Relaxed point defects in Cu2HgSnSe4 (I-42m)

Each is one defect in a periodic cell, named by the atoms that it adds and removes. Nearby atoms may have rearranged, and its site needn't be the most stable one. Unless it was free, the lattice is the bulk crystal's, which may come from another functional.

Au in place of one Hg atom (AuCu24Hg11Se48Sn12, charge -1), relaxed in r2SCAN:
96
Lattice="-8.7971 -8.7971 -5.7397 8.7971 -8.7971 -5.7397 5.8647 -5.8647 11.4794" pbc="T T T"
Cu -0.007 -14.678 -8.623
Se 1.422 -16.179 -7.366
Se -1.417 -13.157 -7.378
Se 4.444 -13.146 -7.361
Sn 5.901 -11.698 -5.773
Hg 2.941 -14.665 -5.75
Sn -0.011 -11.732 -5.741
Hg -2.96 -8.798 -5.735
Hg 2.949 -8.797 -5.738
Se 4.446 -16.185 -4.112
Se 1.42 -13.153 -4.115
Se 7.28 -13.146 -4.118
Se -1.428 -10.311 -4.109
Se 4.456 -10.32 -4.12
Se -4.459 -7.282 -4.112
Se 1.42 -7.289 -4.112
Se 7.336 -7.337 -4.136
Cu 2.937 -17.603 -2.869
Cu 0.002 -14.666 -2.874
Cu 5.869 -14.666 -2.88
Cu -2.944 -11.73 -2.868
Cu 2.944 -11.738 -2.88
Cu 8.815 -11.729 -2.89
Cu -5.888 -8.816 -2.89
Cu -0.004 -8.798 -2.869
Cu 5.889 -8.801 -2.89
Cu -2.945 -5.861 -2.87
Cu 2.929 -5.865 -2.863
Se 4.348 -19.121 -1.62
Se 1.517 -16.085 -1.629
Se 7.373 -16.088 -1.627
Se -1.511 -13.244 -1.629
Se 4.362 -13.248 -1.63
Se -4.363 -10.212 -1.632
Se 1.52 -10.223 -1.635
Se 7.385 -10.23 -1.634
Se -1.515 -7.374 -1.63
Se 4.363 -7.391 -1.64
Se 1.514 -4.343 -1.624
Hg 0.008 -17.598 0.013
Hg 5.864 -17.614 0.002
Sn 2.934 -14.66 0.002
Sn 8.802 -14.674 0.003
Hg 0.006 -11.728 0.001
Hg 5.874 -11.725 0
Sn -2.925 -8.809 -0.002
Sn 2.933 -8.791 -0.003
Sn 8.797 -8.803 -0.003
Hg 5.854 -5.856 -0.004
Hg 0 -5.849 -0.004
Sn 2.892 -2.901 0.032
Se 7.382 -19.118 1.625
Se 4.348 -16.091 1.631
Se 10.224 -16.083 1.642
Se 1.503 -13.252 1.636
Se 7.376 -13.251 1.632
Se -1.51 -10.23 1.636
Se 4.346 -10.222 1.63
Se 10.216 -10.224 1.631
Se 1.505 -7.378 1.628
Se 7.373 -7.382 1.624
Se 4.346 -4.355 1.621
Se 1.458 -1.469 1.594
Cu 2.917 -17.595 2.877
Cu 8.796 -17.598 2.867
Cu -0.023 -14.653 2.886
Cu 5.857 -14.666 2.873
Cu 11.745 -14.674 2.887
Cu -2.921 -11.742 2.879
Cu 2.918 -11.728 2.875
Cu 8.796 -11.733 2.875
Cu -0.002 -8.801 2.872
Cu 5.859 -8.798 2.871
Cu 2.925 -5.862 2.871
Se 1.403 -16.18 4.122
Se 7.285 -16.177 4.116
Se -1.466 -13.194 4.135
Se 4.435 -13.155 4.114
Se 10.322 -13.146 4.117
Se 1.413 -10.312 4.127
Se 7.281 -10.313 4.116
Se 4.44 -7.286 4.115
Se 1.415 -4.444 4.113
Au -2.923 -14.641 5.723
Sn -0.039 -11.769 5.713
Sn 5.855 -11.733 5.743
Hg 2.923 -8.805 5.747
Sn 5.865 -5.867 5.742
Hg 2.939 -2.941 5.742
Sn 11.768 -11.771 5.775
Se 4.444 -10.309 7.379
Se 10.311 -10.321 7.365
Se 7.281 -7.291 7.372
Se 4.445 -4.449 7.372
Cu 5.841 -8.779 8.628
Se 4.399 -7.327 9.888

Au in place of one Hg atom (AuCu24Hg11Se48Sn12, atomic moments summing to 0.9 μB), relaxed in r2SCAN:
96
Lattice="-8.7971 -8.7971 -5.7397 8.7971 -8.7971 -5.7397 5.8647 -5.8647 11.4794" pbc="T T T"
Cu -0.013 -14.694 -8.632
Se 1.427 -16.187 -7.375
Se -1.419 -13.161 -7.388
Se 4.447 -13.143 -7.366
Hg 2.94 -14.661 -5.752
Sn -0.007 -11.736 -5.75
Sn 5.897 -11.702 -5.766
Hg -2.951 -8.796 -5.739
Se 7.327 -7.341 -4.151
Se 4.445 -16.181 -4.113
Se 1.421 -13.154 -4.118
Se 7.284 -13.151 -4.118
Se -1.426 -10.314 -4.117
Se 4.453 -10.318 -4.119
Se -4.461 -7.29 -4.11
Se 1.421 -7.288 -4.114
Cu 2.941 -17.605 -2.872
Cu 0.006 -14.668 -2.879
Cu 5.874 -14.67 -2.879
Cu -2.94 -11.732 -2.871
Cu 2.945 -11.74 -2.881
Cu 8.817 -11.734 -2.891
Cu -5.904 -8.842 -2.913
Cu -0.001 -8.801 -2.876
Cu 5.888 -8.801 -2.891
Cu -2.945 -5.865 -2.871
Cu 2.928 -5.864 -2.866
Se 4.359 -19.122 -1.628
Se 1.517 -16.088 -1.635
Se 7.383 -16.089 -1.628
Se 4.363 -13.251 -1.636
Se -1.508 -13.244 -1.637
Se -4.366 -10.218 -1.642
Se 1.52 -10.224 -1.641
Se 7.387 -10.231 -1.637
Se -1.513 -7.38 -1.636
Se 4.365 -7.386 -1.646
Se 1.508 -4.344 -1.637
Sn 2.962 -20.555 0.023
Hg 0.008 -17.598 0.006
Hg 5.863 -17.606 -0.001
Sn -2.929 -14.662 -0.004
Sn 2.932 -14.662 -0.002
Sn 8.806 -14.667 0.005
Hg 0.008 -11.729 -0.008
Hg 5.868 -11.729 -0.004
Sn -2.933 -8.804 -0.008
Sn 2.938 -8.796 -0.012
Sn 8.798 -8.802 -0.006
Hg 0 -5.855 -0.011
Hg 5.86 -5.86 -0.007
Sn 2.906 -2.915 0.013
Se 7.376 -19.116 1.629
Se 4.348 -16.087 1.629
Se 10.233 -16.082 1.645
Se 1.503 -13.248 1.633
Se 7.375 -13.247 1.63
Se -1.508 -10.225 1.626
Se 4.349 -10.223 1.626
Se 10.217 -10.222 1.63
Se 1.51 -7.38 1.619
Se 7.374 -7.382 1.622
Se 4.352 -4.357 1.616
Se 1.449 -1.488 1.57
Cu 2.919 -17.595 2.873
Cu 8.797 -17.596 2.863
Cu -0.022 -14.653 2.883
Cu 5.855 -14.661 2.873
Cu 11.758 -14.681 2.899
Cu -2.914 -11.745 2.867
Cu 2.92 -11.727 2.869
Cu 8.797 -11.733 2.872
Cu 0.003 -8.802 2.866
Cu 5.861 -8.799 2.866
Cu 2.931 -5.866 2.863
Se 1.409 -16.175 4.113
Se 7.285 -16.175 4.109
Se -1.452 -13.184 4.131
Se 4.436 -13.147 4.114
Se 10.322 -13.149 4.111
Se 1.419 -10.308 4.122
Se 7.284 -10.31 4.111
Se 4.442 -7.286 4.108
Se 1.425 -4.446 4.107
Hg 8.807 -14.661 5.737
Au -2.88 -14.601 5.745
Sn -0.028 -11.755 5.72
Sn 5.86 -11.726 5.744
Hg 2.931 -8.799 5.743
Hg 2.935 -2.935 5.741
Se 4.441 -10.303 7.384
Se 10.308 -10.318 7.363
Se 7.28 -7.289 7.367
Se 4.445 -4.451 7.368
Cu 5.832 -8.764 8.637
Se 4.414 -7.315 9.917

Ni in place of one Cu atom (Cu11Hg6NiSe24Sn6, charge +1, atomic moments summing to 1.8 μB), loosely relaxed in r2SCAN:
48
Lattice="2.9324 -8.7971 -5.7397 2.9324 8.7971 -5.7397 8.7971 -2.9324 5.7397" pbc="T T T"
Cu 5.87 -2.935 -8.603
Se 4.439 -1.46 -7.355
Se 10.291 -1.419 -7.379
Se 7.251 1.478 -7.382
Se 4.492 4.402 -7.384
Se 7.269 -4.458 -7.347
Sn 5.866 -5.895 -5.725
Hg 8.798 -2.941 -5.746
Sn 5.826 0.001 -5.733
Se 7.304 -7.287 -4.103
Se 4.447 -4.428 -4.06
Se 10.317 -4.443 -4.122
Se 13.128 -1.454 -4.123
Se 7.288 -1.406 -4.134
Se 4.434 1.435 -4.105
Se 10.287 1.422 -4.115
Se 7.277 4.432 -4.101
Se 4.446 7.276 -4.103
Cu 5.843 -8.765 -2.868
Ni 2.907 -5.879 -2.95
Cu 8.816 -5.862 -2.87
Cu 5.888 -2.912 -2.858
Cu 2.932 0.005 -2.864
Cu 8.795 -0.014 -2.862
Cu 5.861 2.93 -2.852
Cu 11.75 2.895 -2.867
Cu 8.792 5.856 -2.875
Cu 11.736 -2.957 -2.843
Se 10.231 -7.384 -1.628
Se 7.394 -4.346 -1.641
Se 4.361 -1.499 -1.626
Se 10.218 -1.524 -1.633
Se 1.507 1.513 -1.634
Se 7.373 1.503 -1.633
Se 10.229 4.334 -1.636
Sn 8.77 -8.775 -0.015
Hg 11.693 -5.854 0.011
Hg 5.89 -5.825 -0.001
Sn 2.962 -2.918 0.005
Sn 8.793 -2.926 0.008
Hg 0.031 -0.032 -0.03
Hg 5.877 -0.001 -0.002
Hg 11.706 -0.016 0.006
Sn 8.789 2.921 -0.003
Se 10.21 -4.346 1.642
Se 7.377 -1.506 1.634
Se 10.232 1.512 1.616
Cu 8.807 0.009 2.867

Ni in place of one Cu atom (Cu11Hg6NiSe24Sn6, atomic moments summing to 1 μB), relaxed in r2SCAN:
48
Lattice="2.9324 -8.7971 -5.7397 2.9324 8.7971 -5.7397 8.7971 -2.9324 5.7397" pbc="T T T"
Cu 5.874 -2.936 -8.599
Se 7.303 -4.459 -7.378
Se 4.454 -1.426 -7.364
Se 10.28 -1.411 -7.401
Se 7.24 1.48 -7.356
Se 4.502 4.349 -7.391
Sn 5.862 -5.858 -5.75
Hg 8.802 -2.932 -5.757
Hg 2.955 -2.93 -5.736
Hg 14.64 -2.922 -5.734
Sn 5.858 -0.008 -5.721
Hg 2.927 2.942 -5.731
Sn 5.865 5.844 -5.727
Se 7.287 -7.275 -4.12
Se 4.439 -4.455 -4.086
Se 10.321 -4.434 -4.121
Se 7.287 -1.44 -4.108
Se 13.149 -1.4 -4.08
Se 4.438 1.41 -4.101
Se 10.303 1.395 -4.112
Se 7.297 4.428 -4.103
Se 4.444 7.287 -4.114
Cu 5.828 -8.75 -2.868
Ni 2.95 -5.891 -2.919
Cu 8.813 -5.867 -2.886
Cu 11.74 -2.934 -2.857
Cu 2.933 -0.015 -2.859
Cu 8.8 -0.03 -2.86
Cu 5.883 2.91 -2.874
Cu 11.759 2.871 -2.863
Cu 8.802 5.85 -2.856
Cu 5.869 -2.945 -2.849
Se 10.225 -7.373 -1.623
Se 7.395 -4.36 -1.631
Se 4.352 -1.528 -1.614
Se 10.224 -1.532 -1.608
Se 1.512 1.498 -1.625
Se 7.38 1.489 -1.623
Se 10.241 4.317 -1.629
Sn 8.792 -8.809 -0.019
Hg 5.896 -5.863 0.002
Sn 8.798 -2.943 0.021
Hg 5.86 -0.01 0.004
Sn 8.795 2.917 0.004
Se 10.218 -4.371 1.642
Se 7.375 -1.514 1.64
Se 10.223 1.508 1.638
Cu 8.8 -0.007 2.887

Ni in place of one Cu atom (Cu11Hg6NiSe24Sn6, charge +2, atomic moments summing to 0.9 μB), loosely relaxed in r2SCAN:
48
Lattice="2.9324 -8.7971 -5.7397 2.9324 8.7971 -5.7397 8.7971 -2.9324 5.7397" pbc="T T T"
Cu 5.871 -2.935 -8.609
Se 4.438 -1.465 -7.354
Se 10.288 -1.424 -7.381
Se 7.252 1.484 -7.385
Se 4.492 4.398 -7.39
Se 7.271 -4.452 -7.341
Sn 5.865 -5.895 -5.723
Hg 8.805 -2.937 -5.736
Sn 5.832 0.007 -5.743
Se 7.301 -7.29 -4.104
Se 4.45 -4.426 -4.063
Se 10.316 -4.448 -4.12
Se 13.124 -1.458 -4.126
Se 7.283 -1.404 -4.135
Se 4.435 1.431 -4.105
Se 10.289 1.424 -4.116
Se 7.278 4.433 -4.101
Se 4.449 7.275 -4.103
Ni 2.908 -5.88 -2.959
Cu 5.844 -8.765 -2.869
Cu 8.816 -5.866 -2.869
Cu 5.887 -2.908 -2.858
Cu 2.931 0.006 -2.865
Cu 8.795 -0.01 -2.869
Cu 5.857 2.935 -2.855
Cu 11.75 2.897 -2.868
Cu 8.793 5.858 -2.878
Cu 11.735 -2.958 -2.842
Se 10.235 -7.383 -1.623
Se 7.389 -4.351 -1.641
Se 4.361 -1.495 -1.621
Se 10.221 -1.518 -1.632
Se 1.5 1.506 -1.63
Se 7.368 1.501 -1.636
Se 10.233 4.339 -1.636
Sn 8.763 -8.78 -0.017
Hg 5.89 -5.825 0.008
Hg 11.694 -5.85 0.022
Sn 2.956 -2.926 0.002
Sn 8.795 -2.927 0.004
Hg 0.029 -0.037 -0.019
Hg 5.881 0.002 0.009
Hg 11.713 -0.012 0.009
Sn 8.794 2.926 -0.012
Se 10.206 -4.346 1.644
Se 7.378 -1.51 1.633
Se 10.229 1.51 1.615
Cu 8.807 0.007 2.865

As in place of one Se atom (AsCu12Hg6Se23Sn6, charge +1), loosely relaxed in r2SCAN:
48
Lattice="2.9324 -8.7971 -5.7397 2.9324 8.7971 -5.7397 8.7971 -2.9324 5.7397" pbc="T T T"
Se 7.256 -1.353 -9.751
Cu 8.978 -0.175 -8.574
Cu 5.897 -2.931 -8.514
Se 10.394 -1.701 -7.407
Se 7.32 -4.474 -7.336
Se 4.504 -1.365 -7.317
Se 4.39 4.496 -7.262
As 8.112 1.056 -6.758
Sn 11.609 -0.078 -5.847
Sn 5.882 -5.902 -5.725
Sn 5.733 6.069 -5.656
Hg 8.749 -2.953 -5.637
Sn 5.965 -0.034 -5.605
Se 9.598 1.197 -4.743
Se 7.184 4.547 -4.159
Se 7.31 -7.336 -4.105
Se 4.455 -4.455 -4.103
Se 10.363 -4.464 -4.111
Se 13.019 -1.354 -4.082
Se 4.502 1.464 -4.084
Se 7.122 -1.656 -3.967
Cu 2.564 -5.46 -3.227
Cu 8.908 -5.979 -2.954
Cu 8.725 -0.182 -2.968
Cu 3.011 0.03 -2.875
Cu 11.733 -2.968 -2.809
Cu 5.929 2.944 -2.846
Cu 5.786 -3.143 -2.551
Se 10.256 -1.47 -1.65
Se 7.473 1.513 -1.691
Se 10.235 -7.445 -1.61
Se 7.573 -4.44 -1.618
Se 4.356 -1.495 -1.574
Se 1.542 1.486 -1.63
Se 10.21 4.403 -1.623
Hg 5.154 -5.219 -0.687
Hg 11.748 -5.868 -0.051
Hg 5.935 0.098 -0.068
Hg 11.658 -11.586 0.011
Sn 8.822 -2.885 -0.007
Sn 8.85 2.912 0.006
Hg 11.677 -0.044 0.077
Se 10.32 -4.283 1.582
Se 7.405 -1.455 1.587
Se 10.258 1.539 1.689
Cu 5.971 -3.004 2.668
Cu 8.848 -0.015 2.89
Cu 9.127 -5.445 3.22

As in place of one Se atom (AsCu12Hg6Se23Sn6, atomic moments summing to 0.7 μB), loosely relaxed in r2SCAN:
48
Lattice="2.9324 -8.7971 -5.7397 2.9324 8.7971 -5.7397 8.7971 -2.9324 5.7397" pbc="T T T"
Se 7.299 -1.353 -9.709
Cu 5.907 -2.949 -8.521
Cu 9.045 -0.189 -8.548
Se 7.344 -4.477 -7.342
Se 10.496 -1.646 -7.343
Se 4.482 -1.417 -7.322
Se 4.403 4.546 -7.219
As 8.048 1.004 -6.76
Sn 5.894 -5.904 -5.744
Hg 8.801 -2.896 -5.686
Sn 11.656 0.026 -5.655
Sn 5.917 -0.072 -5.619
Sn 5.799 6.053 -5.566
Se 9.445 1.31 -4.775
Se 4.446 -4.394 -4.212
Se 7.289 4.439 -4.224
Se 7.308 -7.308 -4.09
Se 10.362 -4.441 -4.109
Se 4.494 1.452 -4.085
Se 7.117 -1.682 -3.981
Se 13.215 -1.385 -3.933
Cu 2.761 -5.484 -3.014
Cu 8.695 -0.155 -3.019
Cu 8.876 -5.901 -2.922
Cu 3.019 0.009 -2.856
Cu 5.952 2.947 -2.868
Cu 11.767 -2.949 -2.822
Cu 5.784 -3.176 -2.566
Se 10.219 -7.444 -1.676
Se 10.229 -1.468 -1.7
Se 7.462 1.511 -1.659
Se 4.369 -1.507 -1.554
Se 1.543 1.477 -1.635
Se 10.239 4.406 -1.595
Se 7.488 -4.504 -1.524
Hg 4.749 -5.283 -1.062
Hg 11.633 -5.864 -0.151
Sn 8.786 -2.895 -0.052
Hg 11.666 -0.079 0.047
Hg 5.929 0.102 -0.037
Sn 8.849 2.924 0.019
Hg 11.667 -11.573 0.054
Se 10.322 -4.26 1.552
Se 7.409 -1.472 1.59
Se 10.27 1.522 1.672
Cu 5.965 -3.032 2.672
Cu 8.844 -0.023 2.882
Cu 9.161 -5.407 3.217

As in place of one Se atom (AsCu24Hg12Se47Sn12, charge -1), relaxed in r2SCAN:
96
Lattice="-8.7971 -8.7971 -5.7397 8.7971 -8.7971 -5.7397 5.8647 -5.8647 11.4794" pbc="T T T"
Hg 0.005 -17.595 -11.446
Se -1.526 -16.063 -9.853
Cu -0.022 -14.649 -8.589
As 1.405 -16.195 -7.561
Se -1.444 -13.134 -7.364
Se 4.423 -13.163 -7.334
Hg 2.736 -14.861 -5.875
Sn 0.068 -17.527 -5.823
Sn 5.858 -11.738 -5.756
Hg 2.901 -20.489 -5.719
Sn 0.016 -11.757 -5.728
Hg 2.933 -8.813 -5.744
Se 4.441 -16.153 -4.11
Se 1.45 -13.155 -4.11
Se 7.284 -13.148 -4.116
Se -7.268 -10.323 -4.1
Se -1.416 -10.316 -4.125
Se 4.45 -10.312 -4.117
Se -4.433 -7.297 -4.118
Se 1.416 -7.296 -4.115
Cu 2.93 -17.594 -2.894
Cu 0.018 -14.673 -2.894
Cu 5.857 -14.653 -2.871
Cu -2.906 -11.758 -2.892
Cu 2.94 -11.73 -2.871
Cu 8.783 -11.72 -2.865
Cu -0.01 -8.798 -2.867
Cu 5.877 -8.803 -2.876
Cu -2.955 -5.855 -2.857
Cu 2.936 -5.874 -2.879
Cu -5.846 -8.829 -2.828
Se 4.334 -19.106 -1.628
Se 1.513 -16.096 -1.636
Se 7.379 -16.068 -1.634
Se -1.499 -13.268 -1.633
Se 4.344 -13.247 -1.62
Se -4.318 -10.257 -1.626
Se 1.513 -10.219 -1.63
Se 7.362 -10.227 -1.609
Se -1.53 -7.386 -1.626
Se 4.358 -7.383 -1.632
Se 1.5 -4.374 -1.648
Hg 5.865 -17.595 -0.016
Sn 2.917 -14.67 -0.001
Sn 8.805 -14.66 -0.001
Hg -0.014 -11.728 -0.007
Hg 5.871 -11.718 -0.007
Sn -2.956 -8.791 0.015
Sn 2.93 -8.794 -0.004
Hg -0.018 -5.869 -0.003
Hg 5.903 -5.904 0.021
Sn 2.913 -2.956 -0.008
Se 7.367 -19.096 1.622
Se 4.343 -16.09 1.625
Se 10.217 -16.089 1.633
Se 7.365 -13.255 1.626
Se 1.498 -13.248 1.628
Se -1.518 -10.222 1.625
Se 4.336 -10.222 1.632
Se 10.184 -10.209 1.626
Se 1.504 -7.38 1.626
Se 7.39 -7.413 1.63
Se 4.354 -4.367 1.614
Cu 2.911 -17.587 2.872
Cu 8.802 -17.605 2.875
Cu -0.02 -14.658 2.877
Cu 5.857 -14.671 2.869
Cu 11.723 -14.659 2.871
Cu -2.948 -11.724 2.873
Cu 2.914 -11.73 2.873
Cu 8.773 -11.721 2.86
Cu -0.012 -8.796 2.871
Cu 5.854 -8.799 2.866
Cu 2.923 -5.861 2.869
Se 1.399 -16.176 4.117
Se 7.275 -16.188 4.11
Se 10.279 -13.155 4.09
Se -1.434 -13.144 4.121
Se 4.446 -13.146 4.101
Se 1.408 -10.309 4.116
Se 7.274 -10.307 4.111
Se 4.436 -7.286 4.113
Se 1.42 -4.437 4.11
Hg 2.936 -14.664 5.732
Sn -0.004 -11.734 5.75
Sn 5.859 -11.729 5.743
Sn 11.705 -11.745 5.721
Hg 2.926 -8.797 5.743
Hg 8.791 -8.794 5.736
Sn 5.857 -5.863 5.738
Se 4.433 -10.314 7.374
Se 10.302 -10.312 7.36
Se 7.275 -7.287 7.367
Se 4.436 -4.443 7.363
Cu 5.849 -8.793 8.614
Se 4.358 -7.361 9.864

One Se vacancy (Cu12Hg6Se23Sn6), relaxed in HSE06:
47
Lattice="2.9321 -8.7962 -5.7412 2.9321 8.7962 -5.7412 8.7962 -2.9321 5.7412" pbc="T T T"
Cu 5.833 -2.911 -8.538
Se 7.271 -4.457 -7.314
Se 10.269 -1.491 -7.275
Se 4.548 -1.322 -7.274
Se 4.373 4.4 -7.274
Sn 6.215 0.364 -6
Sn 5.837 -5.892 -5.769
Hg 3.042 -2.81 -5.785
Sn 5.836 5.852 -5.769
Hg 8.634 -2.921 -5.589
Hg 2.933 2.811 -5.563
Se 4.475 -4.454 -4.151
Se 13.102 -1.443 -4.167
Se 7.158 -1.35 -4.157
Se 4.497 1.294 -4.161
Se 7.314 -7.231 -4.149
Se 10.321 -4.414 -4.132
Se 10.277 1.322 -4.128
Se 7.183 4.405 -4.119
Se 4.425 7.26 -4.148
Cu 6.213 -9.083 -3.226
Cu 2.629 -5.548 -3.222
Cu 5.846 -2.912 -2.855
Cu 2.918 -0.062 -2.925
Cu 8.717 -0.085 -2.854
Cu 11.681 2.872 -2.856
Cu 8.744 5.814 -2.86
Cu 8.859 -5.851 -2.833
Cu 11.757 -2.957 -2.778
Cu 5.765 2.844 -2.842
Se 10.245 -7.371 -1.562
Se 7.384 -4.337 -1.611
Se 4.331 -1.526 -1.589
Se 10.223 -1.508 -1.568
Se 1.507 1.477 -1.627
Se 7.373 1.505 -1.591
Se 10.185 4.314 -1.582
Sn 8.792 -8.803 -0.049
Sn 8.816 -2.917 0.009
Hg 5.874 -0.012 -0.007
Sn 8.766 2.917 0.034
Hg 6.138 -5.589 0.285
Se 10.16 -4.406 1.592
Se 7.351 -1.552 1.607
Se 10.206 1.528 1.626
Cu 8.779 -0.015 2.863
Hg 8.789 -2.934 5.704

One Cu vacancy (Cu11Hg6Se24Sn6, charge -1), relaxed in HSE06:
47
Lattice="2.9321 -8.7962 -5.7412 2.9321 8.7962 -5.7412 8.7962 -2.9321 5.7412" pbc="T T T"
Cu 5.856 -2.926 -8.621
Cu 8.758 0.037 -8.54
Se 7.174 1.45 -7.401
Se 4.547 4.413 -7.406
Se 7.287 -4.458 -7.349
Se 4.43 -1.424 -7.327
Se 10.312 -1.414 -7.345
Hg 8.789 -2.927 -5.753
Sn 5.892 0 -5.765
Hg 8.722 2.86 -5.806
Hg 3.005 2.996 -5.816
Sn 5.813 5.87 -5.756
Sn 5.858 -5.835 -5.724
Hg 3.008 -3 -5.688
Hg 14.587 -2.846 -5.679
Sn 11.727 -0.03 -5.708
Se 4.45 1.405 -4.178
Se 10.315 1.448 -4.161
Se 7.274 4.467 -4.183
Se 4.441 7.311 -4.151
Se 7.275 -7.285 -4.149
Se 4.416 -4.551 -4.087
Se 10.307 -4.461 -4.147
Se 7.281 -1.418 -4.139
Se 13.173 -1.316 -4.069
Cu 5.839 -2.981 -2.929
Cu 11.75 -2.913 -2.935
Cu 2.94 -0.013 -2.88
Cu 8.824 0.003 -2.874
Cu 5.87 2.925 -2.907
Cu 8.782 -5.879 -2.85
Cu 11.765 2.91 -2.796
Se 10.208 -7.392 -1.564
Se 7.367 -4.35 -1.584
Se 4.356 -1.534 -1.597
Se 10.228 -1.526 -1.588
Se 1.534 1.506 -1.574
Se 7.386 1.519 -1.602
Se 10.22 4.356 -1.578
Sn 8.805 -2.944 0.002
Hg 5.853 0 -0.01
Sn 8.798 2.934 0.001
Se 10.217 -4.363 1.589
Se 7.396 -1.511 1.59
Se 10.218 1.503 1.574
Cu 5.866 -2.94 2.855
Cu 8.81 -0.004 2.903

One Cu vacancy (Cu11Hg6Se24Sn6, atomic moments summing to 0.9 μB), relaxed in HSE06:
47
Lattice="2.9321 -8.7962 -5.7412 2.9321 8.7962 -5.7412 8.7962 -2.9321 5.7412" pbc="T T T"
Cu 5.854 -2.926 -8.627
Cu 8.766 0.026 -8.551
Se 7.189 1.445 -7.407
Se 4.532 4.416 -7.418
Se 7.289 -4.452 -7.35
Se 4.426 -1.429 -7.331
Se 10.31 -1.424 -7.346
Sn 5.895 0 -5.774
Hg 8.721 2.861 -5.798
Hg 3.012 2.999 -5.809
Sn 5.81 5.868 -5.767
Sn 5.856 -5.831 -5.723
Hg 3.013 -2.997 -5.674
Hg 8.794 -2.929 -5.74
Hg 14.587 -2.844 -5.665
Sn 11.731 -0.034 -5.712
Se 4.45 1.402 -4.177
Se 10.316 1.446 -4.16
Se 7.271 4.465 -4.183
Se 7.273 -7.285 -4.146
Se 4.412 -4.554 -4.076
Se 10.308 -4.464 -4.14
Se 7.278 -1.419 -4.136
Se 13.174 -1.312 -4.061
Se 4.441 7.306 -4.148
Cu 5.837 -2.977 -2.928
Cu 11.754 -2.911 -2.932
Cu 2.938 -0.01 -2.88
Cu 8.824 0.004 -2.88
Cu 5.867 2.928 -2.907
Cu 8.784 -5.88 -2.848
Cu 11.757 2.92 -2.808
Se 10.213 -7.389 -1.563
Se 7.362 -4.355 -1.59
Se 4.359 -1.528 -1.597
Se 10.232 -1.52 -1.592
Se 1.528 1.502 -1.575
Se 7.381 1.513 -1.608
Se 10.223 4.363 -1.577
Sn 8.806 -2.941 -0.008
Hg 5.857 0.003 0.001
Sn 8.798 2.933 -0.005
Se 10.214 -4.359 1.589
Se 7.396 -1.513 1.592
Se 10.214 1.501 1.576
Cu 5.866 -2.94 2.851
Cu 8.81 -0.003 2.901

Cu in place of one Hg atom (Cu13Hg5Se24Sn6, charge -1), loosely relaxed in HSE06:
48
Lattice="2.9321 -8.7962 -5.7412 2.9321 8.7962 -5.7412 8.7962 -2.9321 5.7412" pbc="T T T"
Cu 5.887 -2.904 -8.669
Cu 8.738 -0.045 -8.65
Cu 5.831 2.883 -8.66
Se 7.234 -4.471 -7.337
Se 4.447 -1.425 -7.335
Se 10.302 -1.41 -7.344
Se 7.271 1.409 -7.32
Se 4.469 4.444 -7.343
Sn 5.792 -5.918 -5.768
Hg 8.785 -2.953 -5.771
Hg 2.937 2.952 -5.752
Sn 11.771 -0.056 -5.716
Sn 5.844 -0.004 -5.732
Hg 8.781 2.928 -5.718
Sn 5.81 5.916 -5.708
Se 13.246 -1.525 -4.276
Se 4.329 7.382 -4.273
Se 7.257 -7.277 -4.155
Se 4.445 -4.455 -4.15
Se 10.317 -4.451 -4.159
Se 7.282 -1.412 -4.152
Se 4.433 1.412 -4.133
Se 10.358 1.419 -4.146
Se 7.271 4.49 -4.137
Cu 8.799 -5.879 -2.88
Cu 5.86 -2.934 -2.863
Cu 11.776 -2.911 -2.923
Cu 8.817 0.005 -2.88
Cu 5.864 2.941 -2.865
Cu 2.875 0.029 -2.817
Cu 11.708 2.978 -2.802
Cu 8.841 5.846 -2.82
Se 10.208 -7.406 -1.6
Se 7.383 -4.356 -1.592
Se 4.34 -1.518 -1.586
Se 10.232 -1.533 -1.606
Se 7.416 1.544 -1.59
Se 1.397 1.402 -1.474
Se 10.327 4.457 -1.468
Hg 11.714 -5.876 -0.013
Sn 8.802 -2.933 -0.004
Hg 5.865 0.024 -0.014
Sn 8.858 2.987 -0.019
Se 10.213 -4.346 1.586
Se 7.386 -1.514 1.577
Se 10.2 1.508 1.598
Cu 8.837 -0.056 2.903
Cu 8.792 -2.93 5.738

Cu in place of one Hg atom (Cu13Hg5Se24Sn6, atomic moments summing to 0.9 μB), relaxed in HSE06:
48
Lattice="2.9321 -8.7962 -5.7412 2.9321 8.7962 -5.7412 8.7962 -2.9321 5.7412" pbc="T T T"
Cu 5.879 -2.909 -8.673
Cu 8.738 -0.043 -8.653
Cu 5.819 2.872 -8.655
Se 10.294 -1.428 -7.356
Se 7.229 -4.477 -7.347
Se 4.438 -1.439 -7.337
Se 7.269 1.405 -7.316
Se 4.45 4.436 -7.349
Sn 5.791 -5.918 -5.773
Hg 8.773 -2.962 -5.767
Sn 11.765 -0.067 -5.732
Sn 5.839 -0.016 -5.735
Hg 8.781 2.926 -5.714
Sn 5.807 5.912 -5.725
Cu 2.931 8.795 -5.74
Se 13.245 -1.537 -4.272
Se 4.321 7.379 -4.265
Se 7.254 -7.288 -4.161
Se 10.313 -4.456 -4.164
Se 7.276 -1.422 -4.153
Se 4.435 -4.467 -4.144
Se 4.428 1.404 -4.135
Se 10.355 1.403 -4.149
Se 7.26 4.488 -4.141
Cu 8.795 -5.885 -2.892
Cu 5.853 -2.938 -2.87
Cu 11.777 -2.919 -2.922
Cu 8.81 0.001 -2.887
Cu 5.859 2.94 -2.879
Cu 2.868 0.02 -2.83
Cu 11.697 2.971 -2.817
Cu 8.843 5.835 -2.83
Se 10.209 -7.413 -1.608
Se 7.372 -4.371 -1.603
Se 4.336 -1.514 -1.592
Se 10.232 -1.534 -1.62
Se 7.41 1.541 -1.607
Se 1.382 1.389 -1.478
Se 10.329 4.457 -1.467
Hg 11.715 -5.886 -0.005
Sn 8.801 -2.941 -0.026
Hg 5.873 0.029 -0.02
Hg 11.726 0.004 -0.006
Sn 8.847 2.972 -0.023
Se 10.201 -4.352 1.584
Se 7.383 -1.526 1.566
Se 10.196 1.5 1.594
Cu 8.824 -0.063 2.894
